Relaxed point defects in GeMgLi2Se4 (I-42m)

Each is one defect in a periodic cell, named by the atoms that it adds and removes. Nearby atoms may have rearranged, and its site needn't be the most stable one. Unless it was free, the lattice is the bulk crystal's, which may come from another functional.

Se in place of one Li atom (Ge6Li11Mg6Se25, charge -1), loosely relaxed in r2SCAN+rVV10:
48
Lattice="2.857 -8.5711 -5.7994 2.857 8.5711 -5.7994 8.5711 -2.857 5.7994" pbc="T T T"
Li 5.741 -2.697 -8.659
Se 5.079 1.382 -8.2
Se 4.226 -4.109 -7.266
Se 7.319 -1.456 -7.205
Se 3.401 1.228 -6.515
Mg 5.699 -5.676 -5.851
Mg 5.784 0.166 -5.949
Ge 2.911 -2.832 -5.75
Ge 8.599 -2.834 -5.812
Mg 11.569 -0.003 -5.604
Se 12.988 -4.34 -4.584
Se 4.252 -7.317 -4.471
Se 7.254 -4.182 -4.401
Se 4.312 -1.474 -4.396
Se 7.277 1.604 -4.386
Se 4.21 4.388 -4.366
Se 9.954 -1.595 -4.31
Li 2.881 0.109 -3.063
Li 11.65 -2.956 -3.037
Li 8.569 -0.006 -2.963
Li 5.665 2.893 -2.986
Li 5.804 -8.534 -2.901
Li 8.535 -5.707 -2.875
Li 5.738 -2.86 -2.897
Se 1.414 -1.314 -1.596
Se 6.999 4.455 -1.556
Se 4.45 -4.472 -1.515
Se 4.379 1.363 -1.489
Se 10.046 1.436 -1.519
Se 10.067 -10.106 -1.399
Se 10.122 -4.415 -1.435
Se 7.084 -1.308 -1.444
Se 7.168 -7.098 -1.327
Mg 2.948 -2.862 -0.174
Mg 8.469 2.914 -0.181
Ge 0.066 -0.061 -0.103
Ge 5.714 0.031 -0.056
Ge 5.801 -5.654 -0.02
Mg 8.693 -2.756 0.01
Ge 11.167 0.32 0.229
Se 6.997 1.433 1.345
Se 7.177 -4.353 1.418
Se 4.407 -1.333 1.358
Se 10.39 -7.132 1.536
Se 9.851 -1.075 1.673
Li 8.709 -5.785 2.796
Li 5.78 -2.831 2.827
Li 8.333 0.22 3.073

Se in place of one Li atom (Ge6Li11Mg6Se25, charge -3), loosely relaxed in r2SCAN+rVV10:
48
Lattice="2.857 -8.5711 -5.7994 2.857 8.5711 -5.7994 8.5711 -2.857 5.7994" pbc="T T T"
Ge 5.6 0.197 -11.362
Li 5.714 -2.685 -8.714
Se 4.087 -3.865 -7.335
Se 7.173 -1.312 -7.298
Se 4.062 1.63 -6.869
Mg 5.596 -5.568 -6.107
Ge 8.419 -2.786 -5.891
Mg 5.668 5.608 -5.863
Mg 5.765 0.184 -5.71
Ge 2.741 2.87 -5.476
Se 4.837 -7.48 -4.762
Se 12.87 -4.506 -4.554
Se 7.042 -4.152 -4.516
Se 9.915 -1.674 -4.508
Se 4.234 -1.302 -4.328
Se 7.451 1.475 -4.266
Se 4.183 4.265 -4.17
Se 13.182 -1.307 -3.807
Li 11.577 -2.937 -2.976
Li 5.802 2.82 -3.017
Li 5.923 -8.55 -2.865
Li 8.449 -5.542 -2.913
Li 5.509 -2.928 -2.898
Li 8.693 -0.237 -2.878
Li 2.685 -0.052 -2.794
Li 11.624 2.543 -2.833
Se 4.419 1.35 -1.621
Se 6.92 4.454 -1.567
Se 9.969 -4.076 -1.48
Se 4.362 -4.634 -1.398
Se 1.245 -1.459 -1.38
Se 6.967 -1.391 -1.426
Se 10.046 1.183 -1.361
Se 7.27 -7.104 -1.299
Mg 8.435 2.816 -0.215
Ge 5.601 0.006 -0.07
Ge 5.854 -5.734 0.034
Ge 11.35 -5.386 0.011
Mg 8.872 -8.718 0.148
Mg 8.504 -2.748 0.154
Se 6.868 1.448 1.331
Se 10.474 -7.05 1.362
Se 4.453 -1.476 1.382
Se 7.214 -4.507 1.544
Se 9.841 -1.21 1.742
Li 5.809 -2.938 2.874
Li 8.368 0.316 2.97
Se 7.328 -1.554 4.192

Se in place of one Li atom (Ge6Li11Mg6Se25, charge +2, atomic moments summing to 0.6 μB), relaxed in r2SCAN+rVV10:
48
Lattice="2.857 -8.5711 -5.7994 2.857 8.5711 -5.7994 8.5711 -2.857 5.7994" pbc="T T T"
Li 5.712 -2.782 -8.693
Li 8.556 0.015 -8.689
Se 5.875 2.652 -8.257
Se 4.179 -4.145 -7.317
Se 7.272 -1.518 -7.237
Se 4.154 1.418 -6.993
Mg 5.781 -5.594 -5.913
Ge 8.609 -2.853 -5.81
Ge 8.674 2.755 -5.672
Mg 5.531 5.877 -5.669
Mg 5.863 -0.143 -5.633
Se 4.285 -7.294 -4.567
Se 7.273 -4.176 -4.377
Se 12.981 -4.174 -4.426
Se 4.153 -1.554 -4.351
Se 9.916 -1.477 -4.397
Se 7.277 1.516 -4.27
Se 4.171 4.193 -4.293
Li 5.668 -2.918 -2.998
Li 11.474 -2.821 -3.039
Li 8.633 -5.674 -2.937
Li 2.868 0.01 -2.917
Li 5.71 2.847 -2.852
Li 11.442 2.806 -2.885
Li 8.536 5.675 -2.936
Li 8.539 -0.116 -2.834
Se 10.068 -10.09 -1.546
Se 7.03 -6.982 -1.493
Se 10.141 -4.29 -1.494
Se 1.311 -1.324 -1.517
Se 4.363 1.316 -1.456
Se 6.922 -1.413 -1.445
Se 10.08 1.3 -1.45
Se 7.045 4.382 -1.448
Se 4.378 -4.306 -1.212
Mg 8.541 -8.601 -0.121
Ge 11.455 -5.66 -0.095
Mg 8.552 -2.843 -0.056
Ge 5.674 -0.001 -0.006
Mg 8.541 2.857 -0.013
Ge 11.313 0.109 0.127
Se 10.047 -6.996 1.296
Se 10.069 -1.356 1.439
Se 7.036 1.307 1.406
Se 7.1 -4.389 1.45
Se 4.365 -1.322 1.461
Li 8.56 0.02 2.871
Ge 8.499 -2.865 5.663

Se in place of one Li atom (Ge6Li11Mg6Se25, charge -2, atomic moments summing to 0.6 μB), loosely relaxed in r2SCAN+rVV10:
48
Lattice="2.857 -8.5711 -5.7994 2.857 8.5711 -5.7994 8.5711 -2.857 5.7994" pbc="T T T"
Se 5.282 1.309 -9.482
Li 5.657 -2.663 -8.722
Se 4.109 -3.957 -7.261
Se 7.256 -1.311 -7.272
Se 3.985 1.598 -7.07
Mg 5.837 -5.442 -6.057
Ge 8.587 -2.69 -5.855
Mg 5.694 5.462 -5.912
Mg 5.737 0.221 -5.827
Ge 14.183 -2.954 -5.632
Mg 11.936 -0.136 -5.413
Se 4.981 -7.289 -4.696
Se 12.671 -4.578 -4.563
Se 7.231 -4.013 -4.452
Se 9.981 -1.538 -4.356
Se 4.202 -1.264 -4.371
Se 7.328 1.536 -4.286
Se 4.069 4.233 -4.283
Li 11.583 -2.961 -2.998
Li 5.701 2.89 -3.021
Li 8.429 -5.65 -2.876
Li 5.47 -2.929 -2.945
Li 8.509 -0.174 -2.915
Li 6.023 -8.477 -2.817
Li 2.631 0.008 -2.84
Li 11.401 2.763 -2.838
Se 4.379 1.335 -1.623
Se 6.93 4.502 -1.57
Se 4.399 -4.718 -1.479
Se 6.901 -1.424 -1.471
Se 9.95 1.227 -1.478
Se 10.193 -10.125 -1.45
Se 10.02 -4.23 -1.443
Se 1.268 -1.464 -1.346
Se 7.367 -7.15 -1.146
Mg 8.286 2.729 -0.249
Ge 5.537 -0.061 -0.087
Ge 5.855 -5.77 0.038
Ge 11.403 -5.467 0.04
Mg 8.487 -2.792 0.043
Ge 11.217 0.022 0.149
Se 4.335 -1.51 1.332
Se 6.796 1.349 1.334
Se 7.1 -4.384 1.506
Se 10.391 -6.841 1.609
Se 9.811 -1.229 1.599
Li 5.777 -2.799 2.904
Li 8.38 0.245 2.966

Se in place of one Mg atom (Ge6Li12Mg5Se25, charge +2), relaxed in r2SCAN+rVV10:
48
Lattice="2.857 -8.5711 -5.7994 2.857 8.5711 -5.7994 8.5711 -2.857 5.7994" pbc="T T T"
Li 5.719 -2.83 -8.767
Se 4.24 -4.168 -7.278
Se 4.057 1.627 -7.254
Se 7.366 -1.612 -7.232
Se 5.707 -0.009 -5.94
Mg 5.728 -5.733 -5.796
Ge 8.671 -2.939 -5.712
Se 7.154 1.436 -4.471
Se 4.179 -7.269 -4.405
Se 12.954 -4.2 -4.409
Se 4.243 -1.456 -4.428
Se 4.18 4.184 -4.382
Se 7.245 -4.19 -4.339
Se 9.928 -1.495 -4.347
Li 5.724 -8.556 -2.978
Li 2.848 -5.766 -3.003
Li 11.432 -2.9 -2.956
Li 8.588 -5.72 -2.922
Li 5.762 -2.85 -2.882
Li 5.631 2.838 -2.873
Li 11.386 2.824 -2.91
Li 8.543 5.739 -2.888
Li 8.499 -0.127 -2.843
Li 2.86 0.059 -2.844
Se 7.058 -7.08 -1.486
Se 4.312 -4.411 -1.533
Se 1.292 -1.347 -1.513
Se 10.043 1.301 -1.474
Se 7.044 4.36 -1.458
Se 10.086 -10.086 -1.449
Se 10.07 -4.341 -1.441
Se 7.018 -1.398 -1.351
Se 4.4 1.307 -1.403
Ge 5.708 -5.705 -0.181
Ge 11.419 -5.726 -0.141
Mg 2.816 -2.847 -0.057
Mg 8.617 -8.551 0.005
Ge 5.697 -0.028 0.049
Mg 8.547 2.827 0.006
Mg 8.513 -2.916 0.093
Ge 11.3 0.056 0.079
Se 10.174 -6.946 1.432
Se 4.342 -1.383 1.426
Se 6.888 -4.519 1.458
Se 10.066 -1.355 1.483
Se 7.041 1.307 1.457
Li 8.561 0.002 2.917
Ge 8.563 -2.869 5.749

Se in place of one Mg atom (Ge6Li12Mg5Se25, charge +4), relaxed in r2SCAN+rVV10:
48
Lattice="2.857 -8.5711 -5.7994 2.857 8.5711 -5.7994 8.5711 -2.857 5.7994" pbc="T T T"
Li 5.982 -3.199 -8.869
Se 4.105 1.284 -7.544
Se 4.19 -4.26 -7.227
Se 7.217 -1.588 -7.236
Se 4.845 -1.14 -6.917
Mg 5.75 -5.809 -5.797
Mg 11.282 0.027 -5.683
Ge 8.556 -2.936 -5.569
Se 6.536 2.102 -4.844
Se 4.794 3.736 -4.772
Se 4.307 -1.612 -4.635
Se 4.17 -7.197 -4.371
Se 7.188 -4.275 -4.286
Se 13.138 -4.308 -4.348
Se 9.671 -1.391 -4.21
Li 11.193 -3.095 -3.202
Li 5.66 -8.424 -2.923
Li 6.054 -2.592 -2.938
Li 3.041 -0.023 -2.894
Li 8.464 -5.818 -2.765
Li 2.991 -5.733 -2.817
Li 8.417 0.229 -2.741
Li 5.897 2.908 -2.476
Se 4.446 -4.036 -1.735
Se 1.28 -1.211 -1.528
Se 4.465 1.3 -1.396
Se 10.278 1.318 -1.356
Se 10.048 -9.977 -1.318
Se 6.813 -7 -1.255
Se 10.061 -4.479 -1.332
Se 7.164 -1.243 -1.242
Se 7.165 4.562 -1.249
Mg 2.999 -2.565 -0.227
Ge 5.601 -5.322 -0.149
Ge 11.451 -0.285 -0.134
Ge 11.43 -11.357 -0.007
Ge 11.263 -5.973 0.022
Mg 8.576 -2.892 0.134
Ge 5.747 0.036 0.139
Mg 8.609 2.783 0.127
Se 6.906 -4.315 1.513
Se 10.254 -1.407 1.491
Se 4.325 -1.267 1.511
Se 10.033 -7.123 1.607
Se 7.05 1.364 1.576
Li 8.572 -0.095 2.848
Li 8.524 -5.628 2.882
Li 5.714 -2.681 2.955

Se in place of one Mg atom (Ge6Li12Mg5Se25, charge -2), loosely relaxed in r2SCAN+rVV10:
48
Lattice="2.857 -8.5711 -5.7994 2.857 8.5711 -5.7994 8.5711 -2.857 5.7994" pbc="T T T"
Li 5.732 -2.758 -8.574
Li 8.581 0.017 -8.629
Li 5.92 2.489 -8.465
Se 4.151 -4.177 -7.245
Se 7.269 -1.47 -7.157
Se 5.233 0.513 -6.978
Mg 5.73 -5.701 -5.909
Ge 8.529 -2.845 -5.799
Mg 11.413 -0.125 -5.653
Ge 8.668 2.813 -5.666
Ge 2.86 -2.917 -5.649
Se 4.287 -7.297 -4.504
Se 7.221 -4.263 -4.384
Se 13 -4.268 -4.448
Se 9.982 -1.776 -4.257
Se 4.178 -1.647 -4.269
Se 7.435 1.506 -4.263
Se 4.191 4.292 -4.33
Li 2.91 -0.014 -2.997
Li 5.744 2.77 -3.042
Li 5.721 -2.931 -2.883
Li 8.702 -0.076 -2.906
Li 11.446 2.748 -2.909
Li 8.58 5.644 -2.927
Li 8.554 -5.691 -2.816
Li 11.843 -3.113 -2.57
Se 12.123 -0.733 -1.778
Se 1.372 -1.353 -1.526
Se 4.417 1.303 -1.483
Se 6.938 4.385 -1.507
Se 10.059 -10.149 -1.418
Se 4.469 -4.465 -1.362
Se 7.078 -1.34 -1.43
Se 9.82 1.573 -1.376
Se 7.146 -7.1 -1.33
Se 10.134 -4.416 -1.348
Mg 2.898 -2.875 -0.071
Ge 0.031 -0.061 -0.055
Mg 8.669 -2.794 0.004
Ge 5.722 -0.013 -0.015
Ge 11.197 0.319 0.096
Mg 8.351 3.016 0.06
Se 7.202 -4.326 1.446
Se 4.388 -1.346 1.417
Se 10.173 -7.24 1.529
Se 10.079 -1.218 1.511
Se 6.991 1.332 1.474
Li 8.489 0.014 2.976

Se in place of one Mg atom (Ge6Li12Mg5Se25, charge +1, atomic moments summing to 0.6 μB), loosely relaxed in r2SCAN+rVV10:
48
Lattice="2.857 -8.5711 -5.7994 2.857 8.5711 -5.7994 8.5711 -2.857 5.7994" pbc="T T T"
Li 5.706 -2.812 -8.624
Se 4.163 -4.208 -7.257
Se 7.438 -1.64 -7.173
Se 4.077 1.724 -7.174
Se 5.969 0.272 -6.096
Mg 5.683 -5.754 -5.825
Mg 11.394 -0.058 -5.805
Ge 8.67 -3.016 -5.711
Se 7.251 1.567 -4.508
Se 4.157 -7.278 -4.387
Se 4.119 -1.574 -4.395
Se 7.235 -4.273 -4.349
Se 12.956 -4.207 -4.343
Se 9.93 -1.592 -4.308
Se 4.159 4.251 -4.341
Li 5.706 -8.594 -2.973
Li 2.841 -5.729 -2.977
Li 5.75 -2.832 -2.985
Li 8.602 -5.75 -2.912
Li 8.529 -0.084 -2.898
Li 2.829 -0.008 -2.923
Li 5.607 2.826 -2.89
Li 11.391 2.829 -2.923
Li 8.531 5.678 -2.919
Li 11.494 -2.879 -2.834
Se 7.053 -7.085 -1.503
Se 4.362 -4.357 -1.548
Se 1.28 -1.35 -1.485
Se 10.009 1.355 -1.451
Se 10.042 -10.149 -1.441
Se 10.077 -4.382 -1.447
Se 7.018 -1.363 -1.433
Se 4.352 1.279 -1.442
Se 7.072 4.274 -1.447
Ge 5.786 -5.626 -0.194
Mg 2.825 -2.851 -0.059
Ge 11.376 -5.759 -0.043
Mg 8.578 -2.841 -0.003
Ge 5.691 -0.031 -0.002
Ge 11.395 5.679 -0.019
Ge 11.29 0.118 0.1
Mg 8.555 2.828 0.065
Se 10.048 -7.067 1.414
Se 7.009 -4.414 1.395
Se 4.357 -1.381 1.41
Se 7.023 1.278 1.442
Se 10.046 -1.307 1.487
Li 8.5 -0.026 2.947

Se in place of one Mg atom (Ge6Li12Mg5Se25, charge -1, atomic moments summing to 0.6 μB), loosely relaxed in r2SCAN+rVV10:
48
Lattice="2.857 -8.5711 -5.7994 2.857 8.5711 -5.7994 8.5711 -2.857 5.7994" pbc="T T T"
Li 5.729 -2.792 -8.558
Li 8.591 -0.027 -8.602
Li 5.828 2.766 -8.605
Se 3.716 1.956 -7.488
Se 4.158 -4.234 -7.236
Se 7.291 -1.541 -7.108
Se 5.112 0.139 -6.668
Mg 5.703 -5.731 -5.799
Ge 2.892 8.513 -5.815
Ge 8.575 -2.903 -5.745
Mg 11.403 -0.103 -5.675
Se 4.223 -7.309 -4.365
Se 13.015 -4.295 -4.433
Se 4.158 -1.573 -4.432
Se 7.221 -4.255 -4.328
Se 7.428 1.581 -4.28
Se 4.21 4.278 -4.311
Se 9.992 -1.739 -4.238
Li 2.909 0.021 -2.98
Li 5.739 2.777 -2.978
Li 8.534 -5.766 -2.861
Li 5.709 -2.856 -2.918
Li 8.675 -0.032 -2.943
Li 8.607 5.656 -2.902
Li 11.692 -3.102 -2.732
Se 1.399 -1.331 -1.479
Se 7.053 -1.291 -1.474
Se 6.982 4.373 -1.479
Se 10.083 -10.141 -1.385
Se 4.459 -4.412 -1.383
Se 10.089 -4.445 -1.437
Se 4.385 1.329 -1.431
Se 9.936 1.519 -1.424
Se 7.117 -7.093 -1.339
Mg 8.656 -2.769 -0.085
Ge 11.382 -5.786 0.03
Mg 2.914 -2.857 -0.015
Ge 5.721 -0.003 -0.003
Mg 8.425 2.948 0.019
Ge 5.822 -5.707 0.111
Ge 11.275 0.291 0.083
Se 7.208 -4.261 1.4
Se 10.099 -1.238 1.442
Se 10.122 -7.139 1.505
Se 4.411 -1.337 1.452
Se 7.029 1.323 1.457
Li 8.583 -5.7 2.883
Li 8.512 -0.034 2.938

Se in place of one Ge atom (Ge5Li12Mg6Se25, charge +2), relaxed in r2SCAN+rVV10:
48
Lattice="2.857 -8.5711 -5.7994 2.857 8.5711 -5.7994 8.5711 -2.857 5.7994" pbc="T T T"
Li 8.55 -0.256 -8.677
Li 5.556 2.908 -8.74
Li 5.751 -2.878 -8.588
Se 4.241 -4.245 -7.142
Se 7.178 -1.534 -7.089
Se 4.245 1.577 -7.138
Ge 2.872 -2.843 -5.82
Ge 2.859 2.902 -5.775
Mg 5.743 5.595 -5.798
Mg 5.818 -5.652 -5.658
Ge 8.59 -2.831 -5.722
Mg 5.706 0.035 -5.643
Se 9.944 -1.425 -4.389
Se 4.175 -7.302 -4.253
Se 4.094 -1.533 -4.282
Se 7.27 1.633 -4.339
Se 4.17 4.22 -4.313
Se 12.881 -4.16 -4.249
Se 7.317 -4.134 -4.227
Li 8.554 5.459 -3.017
Li 8.591 -5.753 -2.888
Li 5.707 -2.81 -2.909
Li 8.637 0.121 -2.91
Li 2.869 0.173 -2.927
Li 11.439 -2.616 -2.84
Li 5.689 2.876 -2.826
Se 6.915 -7.055 -1.621
Se 4.353 -4.387 -1.57
Se 10.242 -4.419 -1.61
Se 10.114 -10.187 -1.532
Se 1.344 -1.319 -1.476
Se 7.031 -1.238 -1.539
Se 10.12 1.429 -1.375
Se 4.362 1.344 -1.317
Se 7.044 4.371 -1.338
Mg 8.619 -2.826 -0.26
Mg 8.471 -8.518 -0.153
Ge 5.666 -5.712 -0.111
Ge 5.717 -0.061 0.018
Se 11.408 5.67 0.017
Mg 8.465 2.759 0.081
Se 7.127 -4.375 1.179
Se 10.016 -7.045 1.301
Se 10.06 -1.36 1.322
Se 4.408 -1.454 1.427
Se 7.01 1.203 1.552
Li 8.476 -5.718 2.777
Li 8.722 -0.018 2.89

Li in place of one Se atom (Ge6Li13Mg6Se23, charge +1), loosely relaxed in r2SCAN+rVV10:
48
Lattice="2.857 -8.5711 -5.7994 2.857 8.5711 -5.7994 8.5711 -2.857 5.7994" pbc="T T T"
Li 5.585 -2.845 -8.83
Li 8.368 0.075 -8.809
Li 5.446 3.165 -8.288
Se 4.209 -4.236 -7.24
Se 7.213 -1.599 -7.232
Se 4.178 1.45 -7.118
Mg 6.706 -4.87 -6.71
Ge 2.921 -2.807 -5.804
Li 3.203 -5.971 -5.729
Ge 8.698 -2.711 -5.712
Mg 5.737 -0.072 -5.745
Ge 8.611 2.777 -5.744
Ge 3.113 -8.587 -5.558
Ge 2.833 2.75 -5.649
Mg 5.715 5.674 -5.632
Se 12.887 -4.194 -4.373
Se 7.315 -4.074 -4.368
Se 4.204 -1.556 -4.298
Se 10.056 -1.399 -4.347
Se 7.338 1.367 -4.34
Se 4.197 4.052 -4.155
Li 8.566 -5.706 -2.93
Li 11.438 -2.893 -2.87
Li 5.796 2.573 -2.941
Li 11.501 2.674 -2.865
Li 8.583 5.66 -2.875
Li 5.697 -2.916 -2.831
Li 2.765 -0.179 -2.765
Li 8.616 -0.097 -2.762
Se 6.967 -7.06 -1.531
Se 10.179 -10.21 -1.428
Se 10.081 -4.406 -1.396
Se 7.011 -1.391 -1.352
Se 4.308 1.236 -1.409
Se 6.92 4.355 -1.414
Se 4.406 -4.385 -1.289
Se 1.304 -1.55 -1.331
Se 10.147 1.233 -1.327
Mg 8.57 -8.623 -0.247
Mg 8.591 2.856 -0.016
Mg 8.535 -2.916 0.084
Ge 5.699 -0.009 0.057
Se 10.182 -7.204 1.298
Se 7.045 1.352 1.426
Se 7.09 -4.512 1.52
Se 10.078 -1.452 1.549
Se 4.353 -1.291 1.538
Li 8.5 -0.058 2.838

Li in place of one Se atom (Ge6Li13Mg6Se23, charge +3), loosely relaxed in r2SCAN+rVV10:
48
Lattice="2.857 -8.5711 -5.7994 2.857 8.5711 -5.7994 8.5711 -2.857 5.7994" pbc="T T T"
Li 5.706 -2.749 -8.899
Li 8.525 0.039 -8.475
Li 5.553 3.219 -8.193
Se 4.255 -4.095 -7.34
Se 7.224 -1.595 -7.14
Se 4.295 1.459 -7.101
Mg 6.769 -4.675 -6.738
Li 3.491 -5.965 -5.899
Ge 2.945 -2.758 -5.839
Ge 2.855 2.726 -5.706
Ge 8.731 -2.727 -5.641
Mg 5.783 -0.054 -5.629
Ge 8.615 2.814 -5.618
Mg 5.743 5.552 -5.415
Se 12.724 -4.311 -4.509
Se 7.331 -4.041 -4.31
Se 4.191 -1.562 -4.269
Se 10.128 -1.409 -4.343
Se 7.375 1.394 -4.21
Se 4.155 3.986 -4.117
Li 8.551 -5.648 -2.882
Li 2.817 -0.021 -2.891
Li 8.483 5.603 -2.949
Li 5.698 -2.893 -2.812
Li 11.474 -2.816 -2.802
Li 5.618 2.388 -2.85
Li 8.664 -0.142 -2.747
Se 7.016 -6.956 -1.418
Se 10.094 -4.361 -1.415
Se 6.894 -1.262 -1.352
Se 10.217 1.25 -1.385
Se 6.855 4.322 -1.433
Se 1.448 -1.557 -1.346
Se 4.466 -4.304 -1.153
Se 4.034 1.312 -1.162
Ge 11.015 5.085 -0.481
Mg 8.574 -8.528 -0.157
Mg 8.364 2.589 -0.161
Mg 8.451 -2.875 -0.008
Ge 5.549 0.008 0.12
Se 10.389 -7.314 1.24
Se 10.041 -1.45 1.436
Se 6.925 1.326 1.507
Se 7.167 -4.481 1.585
Se 4.267 -1.277 1.642
Li 8.684 0.109 2.674
Li 8.76 -6.014 2.768
Se 7.406 -1.586 4.274

Li in place of one Se atom (Ge6Li13Mg6Se23, charge -3), relaxed in r2SCAN+rVV10:
48
Lattice="2.857 -8.5711 -5.7994 2.857 8.5711 -5.7994 8.5711 -2.857 5.7994" pbc="T T T"
Li 6.172 0.002 -9.198
Li 5.802 -2.741 -8.676
Se 4.838 1.57 -8
Se 7.499 -1.225 -7.485
Se 4.09 -4.116 -7.431
Mg 5.199 -6.168 -6.207
Mg 5.858 0.213 -6.143
Ge 2.918 2.557 -5.761
Ge 8.311 -2.95 -5.74
Mg 5.523 5.763 -5.601
Ge 8.63 2.951 -5.507
Mg 11.57 -0.137 -5.361
Se 13.106 -4.193 -4.635
Se 4.436 -1.456 -4.629
Se 7.186 1.512 -4.308
Se 9.849 -1.633 -4.248
Se 4.115 4.192 -4.245
Se 5.963 -5.553 -3.96
Li 2.863 -0.211 -3.084
Li 3.674 -5.447 -3.007
Li 5.711 -3.133 -3.045
Li 11.659 -2.854 -3.036
Li 8.303 -5.637 -2.896
Li 8.566 -0.04 -2.857
Li 11.438 2.654 -2.872
Li 5.706 2.947 -2.874
Li 8.36 5.888 -2.887
Li 6.113 -7.841 -2.812
Se 1.362 -1.478 -1.575
Se 4.314 1.243 -1.646
Se 9.912 -10.002 -1.42
Se 10.1 -4.183 -1.414
Se 7.01 -1.387 -1.372
Se 10.064 1.232 -1.4
Se 7.03 4.43 -1.438
Se 4.473 -4.168 -1.024
Se 7.348 -6.92 -0.892
Ge 0.237 0.221 -0.234
Mg 8.612 2.885 -0.18
Ge 11.469 -5.626 -0.091
Ge 5.616 0.049 -0.076
Mg 8.56 -2.773 0.225
Se 6.897 1.518 1.299
Se 10.442 -7.027 1.514
Se 4.182 -1.051 1.455
Se 7.072 -4.282 1.734
Se 9.9 -1.342 1.81
Li 8.248 0.115 2.856

Li in place of one Se atom (Ge6Li13Mg6Se23, charge +2, atomic moments summing to 0.6 μB), loosely relaxed in r2SCAN+rVV10:
48
Lattice="2.857 -8.5711 -5.7994 2.857 8.5711 -5.7994 8.5711 -2.857 5.7994" pbc="T T T"
Li 5.623 -2.81 -8.841
Li 8.488 0.017 -8.596
Li 5.465 3.213 -8.212
Se 4.232 -4.207 -7.272
Se 7.206 -1.6 -7.19
Se 4.228 1.459 -7.081
Mg 6.757 -4.8 -6.742
Li 3.238 -5.987 -5.859
Ge 2.934 -2.803 -5.823
Ge 8.704 -2.719 -5.677
Mg 5.752 -0.07 -5.68
Ge 8.605 2.805 -5.707
Ge 2.851 2.741 -5.636
Mg 5.727 5.647 -5.505
Se 12.793 -4.223 -4.392
Se 10.085 -1.394 -4.367
Se 7.322 -4.067 -4.349
Se 4.194 -1.581 -4.285
Se 7.373 1.374 -4.3
Se 4.191 4.033 -4.109
Li 11.523 2.587 -2.97
Li 8.509 5.589 -2.95
Li 8.576 -5.668 -2.922
Li 5.76 2.502 -2.906
Li 5.712 -2.906 -2.818
Li 11.434 -2.824 -2.816
Li 2.781 -0.146 -2.812
Li 8.657 -0.1 -2.747
Se 6.987 -6.978 -1.515
Se 10.095 -4.389 -1.399
Se 6.995 -1.347 -1.35
Se 6.902 4.348 -1.419
Se 1.353 -1.594 -1.343
Se 4.23 1.248 -1.342
Se 10.192 1.242 -1.321
Se 4.419 -4.32 -1.212
Mg 8.55 -8.564 -0.243
Mg 8.514 2.767 -0.075
Ge 11.358 5.479 -0.067
Mg 8.521 -2.899 0.062
Ge 5.664 0 0.067
Se 10.266 -7.275 1.26
Se 7.005 1.359 1.442
Se 7.125 -4.51 1.536
Se 10.069 -1.447 1.534
Se 4.343 -1.262 1.588
Li 8.57 0.024 2.763
Se 7.294 -1.617 4.254

Li in place of one Ge atom (Ge5Li13Mg6Se24, charge -3), relaxed in r2SCAN+rVV10:
48
Lattice="2.857 -8.5711 -5.7994 2.857 8.5711 -5.7994 8.5711 -2.857 5.7994" pbc="T T T"
Li 5.617 -2.882 -8.751
Se 7.297 -1.559 -7.343
Se 4.122 1.566 -7.323
Se 4.21 -4.226 -7.188
Mg 5.715 -0.005 -6.027
Ge 2.876 -2.894 -5.781
Ge 8.573 -2.864 -5.832
Ge 8.57 2.862 -5.764
Mg 5.621 -5.842 -5.676
Se 4.28 -1.493 -4.464
Se 7.236 -4.187 -4.391
Se 9.882 -1.516 -4.387
Se 7.171 1.464 -4.433
Se 4.2 4.2 -4.408
Se 4.255 -7.227 -4.211
Se 12.867 -4.234 -4.236
Li 5.803 -8.454 -2.897
Li 2.992 -5.701 -2.903
Li 8.585 -5.7 -2.888
Li 11.349 -2.963 -2.918
Li 5.716 -2.859 -2.898
Li 2.895 -0.096 -2.902
Li 8.526 -0.026 -2.907
Li 5.707 2.855 -2.929
Se 10.04 -10.031 -1.584
Se 1.367 -1.373 -1.604
Se 4.382 1.342 -1.457
Se 7.045 4.377 -1.462
Se 4.398 -4.339 -1.354
Se 7.075 -1.379 -1.36
Se 10.053 1.326 -1.446
Se 7.111 -7.02 -1.329
Se 10.029 -4.36 -1.294
Mg 8.699 -8.683 -0.075
Mg 2.736 -2.731 -0.124
Ge 5.694 0.019 -0.003
Ge 11.406 0.013 -0.015
Mg 8.666 2.978 0.052
Mg 8.539 -2.871 0.227
Se 10.138 -7.1 1.434
Se 4.337 -1.314 1.374
Se 7.041 1.397 1.352
Se 10.13 -1.282 1.506
Se 6.976 -4.437 1.577
Li 8.666 -5.772 2.923
Li 5.658 -2.727 2.922
Li 8.469 0.064 2.919
Li 8.561 -2.851 5.781

Li in place of one Ge atom (Ge5Li13Mg6Se24, charge -2, atomic moments summing to 0.6 μB), relaxed in r2SCAN+rVV10:
48
Lattice="2.857 -8.5711 -5.7994 2.857 8.5711 -5.7994 8.5711 -2.857 5.7994" pbc="T T T"
Li 5.609 -2.854 -8.742
Se 7.278 -1.544 -7.325
Se 4.127 1.543 -7.317
Se 4.212 -4.212 -7.189
Mg 5.707 -0.006 -5.973
Ge 2.886 -2.891 -5.765
Li 14.255 -2.864 -5.772
Ge 8.574 -2.85 -5.83
Ge 8.566 2.857 -5.761
Mg 5.691 -5.782 -5.716
Se 7.253 -4.169 -4.374
Se 4.274 -1.507 -4.425
Se 9.901 -1.527 -4.381
Se 7.176 1.475 -4.416
Se 4.183 4.227 -4.425
Se 4.275 -7.227 -4.317
Se 12.858 -4.232 -4.294
Li 5.699 2.877 -2.95
Li 5.77 -8.429 -2.85
Li 3.007 -5.765 -2.861
Li 8.579 -5.694 -2.877
Li 11.353 -2.987 -2.897
Li 5.729 -2.857 -2.883
Li 2.922 -0.036 -2.924
Li 8.523 -0.038 -2.91
Li 11.452 2.778 -2.903
Li 8.474 5.796 -2.906
Se 1.356 -1.361 -1.675
Se 10.037 -10.045 -1.634
Se 4.406 1.352 -1.458
Se 7.029 4.373 -1.455
Se 4.394 -4.348 -1.371
Se 10.037 1.32 -1.448
Se 7.121 -7.027 -1.321
Se 10.035 -4.384 -1.284
Se 7.068 -1.378 -1.349
Mg 2.734 -2.724 -0.115
Mg 8.708 -8.689 -0.031
Ge 5.698 0.02 0.003
Ge 11.411 0.019 -0.033
Mg 8.618 2.941 0.048
Mg 8.551 -2.866 0.206
Se 4.298 -1.279 1.388
Se 7.031 1.373 1.398
Se 10.182 -7.126 1.473
Se 10.147 -1.28 1.487
Se 6.973 -4.423 1.556
Li 8.539 0.058 2.9
